Relaxed structures: In0.5Ga0.5As/In0.3125Al0.25Ga0.4375As on In0.25Al0.75As(001)

Each layer is strained to the substrate's lattice, and an alloy is one quasirandom cell.

Bulk In0.3125Al0.25Ga0.4375As, strained in its (001) plane (4 Al, 16 As, 7 Ga and 5 In atoms), relaxed in r2SCAN+rVV10:
32
Lattice="8.1614 0 0 0 8.1614 0 0 0 11.6202" pbc="T T T"
Ga 4.103 8.141 0.636
Ga 8.145 8.144 0.648
In 4.106 4.091 0.652
Al 8.14 4.094 0.66
As 2.046 8.158 1.998
As 1.935 4.077 2.066
As 6.122 8.071 2.09
As 6.231 4.176 2.162
In 2.002 2.027 3.632
In 6.155 2.032 3.633
In 2.009 6.129 3.632
Ga 6.158 6.13 3.63
As 4.178 6.027 5.08
As 4.077 2.141 5.176
As 8.07 6.133 5.193
As 8.159 2.031 5.289
Al 4.097 4.106 6.609
Al 8.146 4.101 6.621
In 4.091 8.14 6.605
Ga 8.143 8.142 6.617
As 2.041 4.097 8.015
As 6.121 4.084 8.036
As 6.219 -0.001 8.093
As 1.935 8.154 8.074
Al 2.007 2.043 9.442
Ga 6.154 2.041 9.445
Ga 2.005 6.125 9.439
Ga 6.155 6.122 9.442
As 4.091 1.946 10.781
As 4.082 6.207 10.761
As 8.148 2.054 10.892
As 8.159 6.105 10.872

A superlattice of the two layers (5 Al, 48 As, 22 Ga and 21 In atoms), relaxed in r2SCAN:
96
Lattice="8.1614 0 0 0 8.1614 0 0 0 35.3199" pbc="T T T"
Ga 4.12 4.122 0.701
Ga 8.119 4.134 0.709
Ga 4.129 8.121 0.739
In 8.123 8.127 0.823
As 2.042 4.123 2.024
As 6.114 4.168 2.153
As 2.174 8.144 2.179
As 5.992 8.072 2.309
In 2.094 2.101 3.676
In 6.081 2.087 3.737
In 2.083 6.081 3.733
Ga 6.073 6.073 3.699
As 8.045 6.117 5.125
As 0.023 2.036 5.238
As 4.195 6.011 5.261
As 4.07 2.153 5.373
Ga 4.12 4.119 6.795
In 8.127 4.114 6.779
In 4.116 8.129 6.791
In 8.118 8.12 6.786
As 2.146 4.188 8.213
As 6.018 4.082 8.327
As 2.037 8.053 8.339
As 6.117 0.008 8.455
Ga 2.084 6.076 9.746
In 2.081 2.082 9.753
Ga 6.078 2.087 9.774
Ga 6.086 6.083 9.758
As 0.006 5.996 11.066
As 8.059 2.171 11.175
As 4.083 6.111 11.202
As 4.183 2.046 11.311
In 8.134 8.13 12.549
Ga 8.126 4.121 12.632
Ga 4.119 8.125 12.635
Ga 4.109 4.112 12.655
As 2.113 0.015 14.001
As 2.03 4.071 13.977
As 6.124 4.193 14.085
As 6.061 8.052 14.108
In 2.035 2.039 15.62
In 6.123 2.037 15.57
In 2.034 6.126 15.57
Ga 6.12 6.129 15.596
As 8.067 6.124 17.091
As 4.169 6.187 17.052
As 4.106 1.954 17.182
As 8.13 2.032 17.22
Al 8.118 4.116 18.519
In 4.123 4.115 18.612
Ga 4.123 8.11 18.559
Ga 8.123 8.117 18.551
As 1.907 4.101 19.942
As 2.04 8.125 19.881
As 6.127 8.058 20.02
As 6.258 4.179 20.084
In 1.991 2.024 21.484
In 6.159 2.028 21.537
In 2.001 6.124 21.541
Ga 6.168 6.124 21.551
As 4.06 2.142 23.045
As 4.175 6.021 22.975
As 8.074 6.132 23.104
As 0.01 2.029 23.173
Al 4.093 4.097 24.49
Al 8.15 4.093 24.506
In 4.086 8.144 24.483
Ga 8.146 8.147 24.505
As 2.041 4.094 25.892
As 6.121 4.079 25.908
As 6.219 0.001 25.968
As 1.933 8.154 25.954
Al 2.002 2.044 27.31
Ga 6.158 2.041 27.315
Ga 2.001 6.121 27.309
Ga 6.158 6.12 27.312
As 4.088 1.94 28.626
As 4.079 6.209 28.614
As 0 6.097 28.748
As 8.15 2.064 28.763
In 4.097 4.084 30.098
Ga 4.097 8.145 30.101
Ga 8.15 8.149 30.122
Al 8.144 4.09 30.171
As 2.05 0.012 31.469
As 6.118 8.074 31.539
As 1.965 4.062 31.555
As 6.191 4.172 31.624
In 2.048 2.019 33.139
In 6.12 2.024 33.083
In 2.046 6.138 33.083
Ga 6.12 6.137 33.069
As 8.061 6.077 34.548
As 4.182 6.137 34.587
As 4.112 2.026 34.727
As 8.138 2.107 34.69
